Relaxed crystal structures

C6O3N6 (P21), relaxed in HSE06+D3:
{"group": "P2_1", "cell": {"a": 6.127, "b": 7.504, "c": 9.232, "beta": 107.55}, "sites": [["C", "2a", 0.0122, 0, 0.3944], ["C", "2a", 0.0881, 0.7028, 0.9278], ["C", "2a", 0.1215, 0.1939, 0.1968], ["C", "2a", 0.1564, 0.1048, 0.3368], ["C", "2a", 0.3607, 0.1158, 0.8567], ["C", "2a", 0.4111, 0.6767, 0.0776], ["O", "2a", 0.1003, 0.8102, 0.0447], ["O", "2a", 0.4691, 0.2388, 0.3225], ["O", "2a", 0.5072, 0.5964, 0.4597], ["N", "2a", 0.1046, 0.4113, 0.5595], ["N", "2a", 0.1785, 0.0607, 0.809], ["N", "2a", 0.275, 0.6158, 0.941], ["N", "2a", 0.3084, 0.2715, 0.1911], ["N", "2a", 0.315, 0.7934, 0.1437], ["N", "2a", 0.3743, 0.135, 0.4166]]}

C6ON4Se4 (Cm), relaxed in HSE06+D3:
{"group": "Cm", "cell": {"a": 8.713, "b": 15.691, "c": 4.034, "beta": 121.85}, "sites": [["O", "2a", 0.3757, 0, 0], ["N", "4b", 0.2913, 0.0715, 0.0063], ["C", "4b", 0.1521, 0.0453, 0.0157], ["C", "4b", 0.0114, 0.095, 0.0146], ["C", "4b", 0.8717, 0.0437, 0.0082], ["N", "4b", 0.0144, 0.1771, 0.0146], ["Se", "4b", 0.8314, 0.2328, 0.0012], ["Se", "4b", 0.6832, 0.1064, -0.01]]}

C20H18O2N4 (P-1), relaxed in HSE06+D3:
{"group": "P-1", "cell": {"a": 3.926, "b": 5.646, "c": 21.369, "alpha": 103.39, "beta": 93.74, "gamma": 108.76}, "sites": [["C", "2i", 0.1018, -0.0032, 0.0282], ["C", "2i", 0.0185, 0.7923, 0.0547], ["C", "2i", 0.221, 0.7858, 0.1113], ["C", "2i", 0.1366, 0.5809, 0.1375], ["C", "2i", 0.3345, 0.574, 0.1947], ["C", "2i", 0.2461, 0.3683, 0.2203], ["C", "2i", 0.4348, 0.3592, 0.2785], ["C", "2i", 0.3361, 0.1482, 0.3016], ["C", "2i", 0.5079, 0.1271, 0.3605], ["C", "2i", 0.7786, 0.3153, 0.4114], ["N", "2i", 0.4206, 0.9055, 0.3756], ["N", "2i", 0.8458, 0.2027, 0.4545], ["O", "2i", 0.6281, 0.9509, 0.4327], ["H", "2i", 0.3382, 0.1673, 0.0514], ["H", "2i", 0.7822, 0.6218, 0.0314], ["H", "2i", 0.4561, 0.9568, 0.1348], ["H", "2i", -0.0984, 0.4101, 0.1138], ["H", "2i", 0.5666, 0.7455, 0.2191], ["H", "2i", 0.0138, 0.1972, 0.1955], ["H", "2i", 0.6629, 0.5301, 0.3048], ["H", "2i", 0.1115, 0.9767, 0.2746], ["H", "2i", 0.9155, 0.5202, 0.4179]]}

C4H2O2N4Se9 (C2), relaxed in HSE06+D3:
{"group": "C2", "cell": {"a": 9.325, "b": 4.035, "c": 21.693, "beta": 99.49}, "sites": [["Se", "2a", 0, 0.218, 0], ["Se", "4c", 0.9013, 0.8665, 0.0689], ["Se", "4c", 0.0918, 0.8768, 0.154], ["Se", "4c", -0.0146, 0.2283, 0.2204], ["Se", "4c", 0.8681, 0.8836, 0.2834], ["C", "4c", 0.0149, 0.8355, 0.3542], ["N", "4c", 0.1527, 0.8866, 0.3557], ["C", "4c", -0.0066, 0.7282, 0.4146], ["O", "4c", 0.2171, 0.8099, 0.4149], ["N", "4c", 0.1186, 0.714, 0.4503], ["H", "4c", 0.8953, 0.6672, 0.4321]]}

C28H2O2N28S12 (P-1), relaxed in HSE06+D3:
{"group": "P-1", "cell": {"a": 3.785, "b": 5.183, "c": 51.766, "alpha": 93.35, "beta": 74.12, "gamma": 95.21}, "sites": [["C", "2i", -0.0228, 0.0473, 0.0136], ["C", "2i", -0.1966, 0.0693, 0.0572], ["N", "2i", -0.2102, -0.0795, 0.035], ["S", "2i", 0.1557, 0.3448, 0.0224], ["N", "2i", -0.0148, 0.2994, 0.0542], ["C", "2i", -0.3801, -0.0209, 0.084], ["C", "2i", 0.4283, -0.0286, 0.1273], ["N", "2i", -0.3731, 0.112, 0.1062], ["S", "2i", 0.3709, -0.3123, 0.0904], ["N", "2i", 0.2719, -0.2574, 0.1226], ["C", "2i", 0.3967, 0.0748, 0.1545], ["C", "2i", 0.2535, 0.1127, 0.1979], ["N", "2i", 0.2182, -0.0427, 0.1765], ["S", "2i", 0.5964, 0.3708, 0.1612], ["N", "2i", 0.4457, 0.3381, 0.1934], ["C", "2i", 0.078, 0.0282, 0.225], ["C", "2i", -0.1055, 0.0211, 0.2683], ["N", "2i", 0.0904, 0.1613, 0.247], ["S", "2i", -0.1718, -0.263, 0.2316], ["N", "2i", -0.2639, -0.2075, 0.2638], ["C", "2i", -0.1337, 0.1249, 0.2955], ["C", "2i", -0.2737, 0.1634, 0.3388], ["N", "2i", -0.3103, 0.0076, 0.3175], ["S", "2i", 0.0661, 0.4214, 0.302], ["N", "2i", -0.0819, 0.3891, 0.3342], ["C", "2i", 0.5515, 0.0811, 0.366], ["C", "2i", 0.3636, 0.0831, 0.4094], ["N", "2i", 0.5631, 0.218, 0.3878], ["S", "2i", 0.2982, -0.2088, 0.373], ["N", "2i", 0.2028, -0.1469, 0.4051], ["C", "2i", 0.3306, 0.1908, 0.4363], ["N", "2i", 0.1369, 0.068, 0.4576], ["C", "2i", 0.4849, 0.4286, 0.445], ["O", "2i", 0.1679, 0.2201, 0.4785], ["N", "2i", 0.3806, 0.4418, 0.471], ["H", "2i", 0.6624, 0.5808, 0.4336]]}

C28H2O10N28S4 (P-1), relaxed in HSE06+D3:
{"group": "P-1", "cell": {"a": 4.263, "b": 4.456, "c": 51.598, "alpha": 95, "beta": 72.69, "gamma": 92.21}, "sites": [["C", "2i", -0.0192, 0.045, 0.0141], ["C", "2i", -0.1986, 0.06, 0.058], ["N", "2i", -0.2298, -0.0797, 0.0345], ["S", "2i", 0.2028, 0.327, 0.0253], ["N", "2i", 0.0181, 0.2798, 0.0569], ["C", "2i", -0.4003, -0.0301, 0.0841], ["C", "2i", 0.4214, -0.0311, 0.1264], ["O", "2i", -0.3559, 0.1086, 0.1069], ["N", "2i", 0.3715, -0.2352, 0.089], ["N", "2i", 0.254, -0.2364, 0.1167], ["C", "2i", 0.397, 0.0594, 0.1543], ["C", "2i", 0.2277, 0.0669, 0.1966], ["O", "2i", 0.1761, -0.0762, 0.1742], ["N", "2i", 0.5687, 0.2654, 0.1634], ["N", "2i", 0.4576, 0.2701, 0.1911], ["C", "2i", 0.0327, -0.0159, 0.2229], ["C", "2i", -0.1392, -0.0083, 0.2652], ["O", "2i", 0.0822, 0.1277, 0.2453], ["N", "2i", -0.1965, -0.2199, 0.2283], ["N", "2i", -0.3092, -0.2151, 0.256], ["C", "2i", -0.1696, 0.081, 0.2934], ["C", "2i", -0.2968, 0.1337, 0.3353], ["N", "2i", -0.3706, -0.0322, 0.3143], ["O", "2i", 0.021, 0.3012, 0.2997], ["N", "2i", -0.0644, 0.3358, 0.3276], ["C", "2i", 0.5304, 0.0803, 0.3633], ["C", "2i", 0.3658, 0.1075, 0.4073], ["N", "2i", 0.5755, 0.2251, 0.3851], ["S", "2i", 0.2351, -0.1928, 0.371], ["N", "2i", 0.1681, -0.1158, 0.4033], ["C", "2i", 0.3607, 0.2245, 0.4346], ["N", "2i", 0.1618, 0.1127, 0.4561], ["C", "2i", 0.5473, 0.4598, 0.4433], ["O", "2i", 0.2205, 0.2692, 0.4773], ["N", "2i", 0.456, 0.4825, 0.4697], ["H", "2i", 0.7364, 0.6052, 0.4318]]}

C20H2O10N20Se18 (P-1), relaxed in r2SCAN+D4:
{"group": "P-1", "cell": {"a": 4.694, "b": 4.207, "c": 59.502, "alpha": 89.13, "beta": 85.9, "gamma": 102.96}, "sites": [["C", "2i", 0.081, -0.0206, 0.0095], ["C", "2i", 0.2474, -0.1592, 0.0383], ["N", "2i", 0.0177, -0.2491, 0.0252], ["O", "2i", 0.3301, 0.2008, 0.012], ["N", "2i", 0.4418, 0.1063, 0.0313], ["C", "2i", 0.2814, -0.3296, 0.0589], ["C", "2i", 0.4088, -0.4859, 0.0889], ["N", "2i", 0.4964, -0.2561, 0.0718], ["O", "2i", 0.0697, -0.5856, 0.0663], ["N", "2i", 0.1589, -0.6927, 0.0866], ["Se", "2i", 0.6328, -0.4883, 0.1143], ["Se", "2i", 0.3488, -0.2306, 0.1395], ["Se", "2i", 0.0868, -0.6477, 0.1653], ["Se", "2i", 0.3844, -0.5318, 0.1958], ["Se", "2i", 0.1102, -0.2692, 0.2212], ["Se", "2i", -0.1252, -0.6665, 0.2492], ["C", "2i", 0.1399, -0.539, 0.2716], ["C", "2i", 0.3721, -0.4994, 0.3], ["N", "2i", 0.141, -0.6949, 0.2905], ["O", "2i", 0.3482, -0.263, 0.2687], ["N", "2i", 0.5065, -0.2379, 0.288], ["C", "2i", 0.4636, -0.5783, 0.3217], ["C", "2i", 0.6529, -0.6117, 0.3517], ["N", "2i", 0.689, -0.4309, 0.332], ["O", "2i", 0.293, -0.8349, 0.3333], ["N", "2i", 0.4241, -0.8568, 0.3535], ["Se", "2i", 0.9082, -0.5226, 0.3755], ["Se", "2i", 0.6189, -0.2693, 0.4004], ["Se", "2i", 0.3349, -0.6879, 0.4248], ["C", "2i", 0.552, -0.6215, 0.4507], ["N", "2i", 0.7826, -0.3874, 0.4527], ["C", "2i", 0.4892, -0.8165, 0.471], ["O", "2i", 0.8681, -0.4361, 0.474], ["N", "2i", 0.6848, -0.7008, 0.4849], ["H", "2i", 0.3155, -1.0271, 0.4756]]}

C20H2O10N20Se18 (P-1), relaxed in HSE06+D3:
{"group": "P-1", "cell": {"a": 4.673, "b": 4.098, "c": 60.353, "alpha": 89.05, "beta": 90.14, "gamma": 102.33}, "sites": [["C", "2i", 0.0839, -0.0043, 0.01], ["C", "2i", 0.2587, -0.0926, 0.0403], ["N", "2i", 0.0259, -0.208, 0.0268], ["O", "2i", 0.3315, 0.2227, 0.0121], ["N", "2i", 0.4472, 0.1641, 0.0322], ["C", "2i", 0.3028, -0.2301, 0.062], ["C", "2i", 0.4461, -0.3376, 0.0931], ["N", "2i", 0.5236, -0.1335, 0.075], ["O", "2i", 0.0979, -0.476, 0.0704], ["N", "2i", 0.1955, -0.5484, 0.0911], ["Se", "2i", 0.6904, -0.3064, 0.1185], ["Se", "2i", 0.4204, -0.0362, 0.1422], ["Se", "2i", 0.1726, -0.4564, 0.1667], ["Se", "2i", 0.4904, -0.3375, 0.1969], ["Se", "2i", 0.2221, -0.0649, 0.2206], ["Se", "2i", -0.0578, -0.4833, 0.2434], ["C", "2i", 0.1754, -0.4391, 0.2691], ["C", "2i", 0.3411, -0.4996, 0.3002], ["N", "2i", 0.1163, -0.6332, 0.2863], ["O", "2i", 0.415, -0.1998, 0.2712], ["N", "2i", 0.5263, -0.2421, 0.2921], ["C", "2i", 0.3717, -0.6339, 0.3221], ["C", "2i", 0.5571, -0.6901, 0.3533], ["O", "2i", 0.6052, -0.5037, 0.3345], ["N", "2i", 0.1939, -0.8771, 0.332], ["N", "2i", 0.3167, -0.9147, 0.3524], ["Se", "2i", 0.8294, -0.598, 0.3767], ["Se", "2i", 0.5569, -0.331, 0.4005], ["Se", "2i", 0.2945, -0.7509, 0.4241], ["C", "2i", 0.5293, -0.6668, 0.4498], ["N", "2i", 0.7666, -0.437, 0.4515], ["C", "2i", 0.476, -0.8399, 0.4706], ["O", "2i", 0.8637, -0.4653, 0.4726], ["N", "2i", 0.6843, -0.7119, 0.484], ["H", "2i", 0.3012, -0.0429, 0.4758]]}

C20H2O10N20Se18 (P-1), relaxed in r2SCAN+D4:
{"group": "P-1", "cell": {"a": 4.798, "b": 4.262, "c": 58.227, "alpha": 94.4, "beta": 86.91, "gamma": 105.4}, "sites": [["C", "2i", 0.0816, -0.0183, 0.0096], ["C", "2i", 0.2472, -0.1506, 0.0382], ["N", "2i", 0.0129, -0.2398, 0.0245], ["O", "2i", 0.3379, 0.1986, 0.013], ["N", "2i", 0.4492, 0.1071, 0.0321], ["C", "2i", 0.2714, -0.3175, 0.0583], ["C", "2i", 0.4536, -0.4207, 0.088], ["O", "2i", 0.5103, -0.2117, 0.0708], ["N", "2i", 0.0842, -0.566, 0.0665], ["N", "2i", 0.2058, -0.6354, 0.0859], ["Se", "2i", 0.7174, -0.3446, 0.112], ["Se", "2i", 0.4533, -0.0672, 0.1382], ["Se", "2i", 0.2057, -0.455, 0.1642], ["Se", "2i", 0.5072, -0.2946, 0.196], ["Se", "2i", 0.2357, -0.0198, 0.2213], ["Se", "2i", -0.0621, -0.4131, 0.2443], ["C", "2i", 0.1694, -0.3896, 0.2699], ["C", "2i", 0.3341, -0.487, 0.2997], ["N", "2i", 0.1052, -0.6002, 0.2855], ["O", "2i", 0.4156, -0.157, 0.2731], ["N", "2i", 0.5292, -0.2269, 0.2933], ["C", "2i", 0.3601, -0.6408, 0.3204], ["C", "2i", 0.5443, -0.7285, 0.3505], ["O", "2i", 0.5989, -0.527, 0.3329], ["N", "2i", 0.1747, -0.887, 0.3291], ["N", "2i", 0.2976, -0.946, 0.3488], ["Se", "2i", 0.8084, -0.6422, 0.3746], ["Se", "2i", 0.5398, -0.3662, 0.4004], ["Se", "2i", 0.2702, -0.7581, 0.425], ["C", "2i", 0.5099, -0.665, 0.4509], ["N", "2i", 0.7434, -0.4256, 0.453], ["C", "2i", 0.4643, -0.8436, 0.4711], ["O", "2i", 0.8473, -0.4543, 0.4742], ["N", "2i", 0.6727, -0.7127, 0.485], ["H", "2i", 0.2939, -0.0529, 0.4757]]}

C16H2O6N16Se18S2 (P-1), relaxed in r2SCAN+D4:
{"group": "P-1", "cell": {"a": 5.302, "b": 4.124, "c": 51.5, "alpha": 91.08, "beta": 94.23, "gamma": 107.44}, "sites": [["C", "2i", -0.0117, -0.4347, 0.0128], ["C", "2i", 0.0971, -0.1722, 0.0507], ["N", "2i", 0.1919, -0.2545, 0.0286], ["S", "2i", -0.3072, -0.4869, 0.0261], ["N", "2i", -0.1605, -0.2682, 0.0529], ["Se", "2i", 0.3529, 0.052, 0.0785], ["Se", "2i", 0.092, 0.2851, 0.1037], ["Se", "2i", -0.1595, -0.1528, 0.1285], ["Se", "2i", 0.102, -0.0431, 0.1686], ["Se", "2i", -0.1465, 0.2084, 0.1942], ["Se", "2i", -0.3959, -0.2193, 0.2199], ["C", "2i", -0.1364, -0.2109, 0.2474], ["C", "2i", 0.0732, -0.32, 0.2796], ["N", "2i", -0.171, -0.4234, 0.2659], ["O", "2i", 0.1067, 0.0136, 0.2483], ["N", "2i", 0.2494, -0.0635, 0.2702], ["C", "2i", 0.1365, -0.478, 0.3029], ["C", "2i", 0.3673, -0.5646, 0.3355], ["O", "2i", 0.3829, -0.3603, 0.3149], ["N", "2i", -0.0179, -0.7294, 0.3144], ["N", "2i", 0.135, -0.7879, 0.3357], ["Se", "2i", 0.6548, -0.4679, 0.3613], ["Se", "2i", 0.4449, -0.2033, 0.3909], ["Se", "2i", 0.2164, -0.6288, 0.4177], ["C", "2i", 0.4777, -0.596, 0.4457], ["N", "2i", 0.7189, -0.3887, 0.4473], ["C", "2i", 0.4426, -0.7955, 0.4682], ["O", "2i", 0.8367, -0.4573, 0.4704], ["N", "2i", 0.6637, -0.7079, 0.483], ["H", "2i", 0.2712, 0.0097, 0.4738]]}

C16H2O6N16Se18S2 (P-1), relaxed in HSE06+D3:
{"group": "P-1", "cell": {"a": 5.221, "b": 4.058, "c": 52.034, "alpha": 89.54, "beta": 95.21, "gamma": 107.66}, "sites": [["C", "2i", -0.0113, -0.44, 0.0128], ["C", "2i", 0.1015, -0.1935, 0.0505], ["N", "2i", 0.1959, -0.2666, 0.0286], ["S", "2i", -0.3088, -0.4979, 0.0258], ["N", "2i", -0.1592, -0.2903, 0.0524], ["Se", "2i", 0.361, 0.0192, 0.0783], ["Se", "2i", 0.0975, 0.2475, 0.1026], ["Se", "2i", -0.1591, -0.2058, 0.1266], ["Se", "2i", 0.1138, -0.1055, 0.1656], ["Se", "2i", -0.138, 0.1395, 0.1906], ["Se", "2i", -0.3871, -0.3044, 0.2157], ["C", "2i", -0.1257, -0.2811, 0.2437], ["C", "2i", 0.085, -0.3671, 0.2772], ["N", "2i", -0.1607, -0.4848, 0.2631], ["O", "2i", 0.1188, -0.0511, 0.2446], ["N", "2i", 0.26, -0.1108, 0.267], ["C", "2i", 0.1472, -0.512, 0.3015], ["C", "2i", 0.373, -0.574, 0.3357], ["O", "2i", 0.3914, -0.3796, 0.3144], ["N", "2i", -0.009, -0.7641, 0.3134], ["N", "2i", 0.14, -0.8061, 0.3356], ["Se", "2i", 0.6594, -0.4659, 0.3621], ["Se", "2i", 0.437, -0.2144, 0.3901], ["Se", "2i", 0.2086, -0.6568, 0.4164], ["C", "2i", 0.4751, -0.6099, 0.4445], ["N", "2i", 0.7186, -0.3983, 0.4456], ["C", "2i", 0.445, -0.7999, 0.4678], ["O", "2i", 0.8407, -0.4525, 0.4687], ["N", "2i", 0.6716, -0.6984, 0.4821], ["H", "2i", 0.2739, 0.0032, 0.4741]]}

C28H2O10N28S4 (P-1), relaxed in HSE06+D3:
{"group": "P-1", "cell": {"a": 6.02, "b": 9.396, "c": 16.671, "alpha": 105.15, "beta": 85.83, "gamma": 93.08}, "sites": [["C", "2i", 0.0225, -0.0454, 0.0273], ["C", "2i", -0.029, -0.1753, 0.1166], ["N", "2i", -0.1305, -0.0943, 0.0745], ["S", "2i", 0.2814, -0.1035, 0.0373], ["N", "2i", 0.1873, -0.1909, 0.105], ["C", "2i", -0.1546, -0.246, 0.1743], ["C", "2i", -0.2069, -0.3686, 0.2624], ["O", "2i", -0.0421, -0.316, 0.2185], ["N", "2i", -0.3679, -0.2537, 0.1904], ["N", "2i", -0.4024, -0.3345, 0.2477], ["C", "2i", -0.1473, -0.4522, 0.3181], ["C", "2i", -0.1848, -0.5824, 0.4027], ["O", "2i", -0.306, -0.5178, 0.3583], ["N", "2i", 0.0522, -0.4745, 0.3356], ["N", "2i", 0.0272, -0.5597, 0.3909], ["C", "2i", -0.2961, -0.6665, 0.4553], ["C", "2i", -0.3312, -0.8009, 0.5373], ["O", "2i", -0.1738, -0.7382, 0.4952], ["N", "2i", -0.5083, -0.6845, 0.4704], ["N", "2i", -0.5312, -0.7723, 0.5242], ["C", "2i", -0.2704, -0.8888, 0.5908], ["C", "2i", -0.2617, -1.0182, 0.6727], ["N", "2i", -0.4054, -0.9556, 0.6337], ["O", "2i", -0.0564, -0.9064, 0.5996], ["N", "2i", -0.0511, -0.9928, 0.6544], ["C", "2i", -0.348, -0.1037, 0.7295], ["C", "2i", -0.3809, -0.2404, 0.8155], ["N", "2i", -0.2343, -0.174, 0.7698], ["S", "2i", -0.6282, -0.12, 0.7505], ["N", "2i", -0.5956, -0.224, 0.8123], ["C", "2i", -0.2983, -0.3244, 0.8681], ["N", "2i", -0.4291, -0.3896, 0.9145], ["C", "2i", -0.075, -0.348, 0.8809], ["O", "2i", -0.2946, -0.452, 0.9547], ["N", "2i", -0.0774, -0.4266, 0.9343], ["H", "2i", 0.08, -0.3107, 0.855]]}

C20H18O2N4 (P-1), relaxed in HSE06+D3:
{"group": "P-1", "cell": {"a": 6.066, "b": 6.891, "c": 11.553, "alpha": 99.22, "beta": 81.58, "gamma": 112.77}, "sites": [["C", "2i", -0.0255, 0.0726, 0.0456], ["C", "2i", -0.1947, 0.155, 0.0433], ["C", "2i", -0.2416, 0.305, 0.1326], ["C", "2i", -0.4062, 0.3908, 0.1268], ["C", "2i", -0.4437, 0.5525, 0.2106], ["C", "2i", -0.6089, 0.6364, 0.2035], ["C", "2i", -0.6336, 0.8101, 0.282], ["C", "2i", -0.8085, 0.8836, 0.2793], ["C", "2i", -0.8323, 0.0629, 0.3546], ["C", "2i", -0.6709, 0.2198, 0.431], ["N", "2i", -1.0233, 0.1105, 0.3613], ["N", "2i", -0.7678, 0.3531, 0.4806], ["O", "2i", -0.9845, 0.2873, 0.4385], ["H", "2i", 0.0774, 0.12, 0.1216], ["H", "2i", -0.2992, 0.1069, -0.0323], ["H", "2i", -0.1373, 0.3542, 0.2083], ["H", "2i", -0.513, 0.3371, 0.0519], ["H", "2i", -0.331, 0.6128, 0.2831], ["H", "2i", -0.7278, 0.571, 0.1335], ["H", "2i", -0.4995, 0.8868, 0.3444], ["H", "2i", -0.9437, 0.8051, 0.2179], ["H", "2i", -0.4924, 0.2415, 0.4481]]}
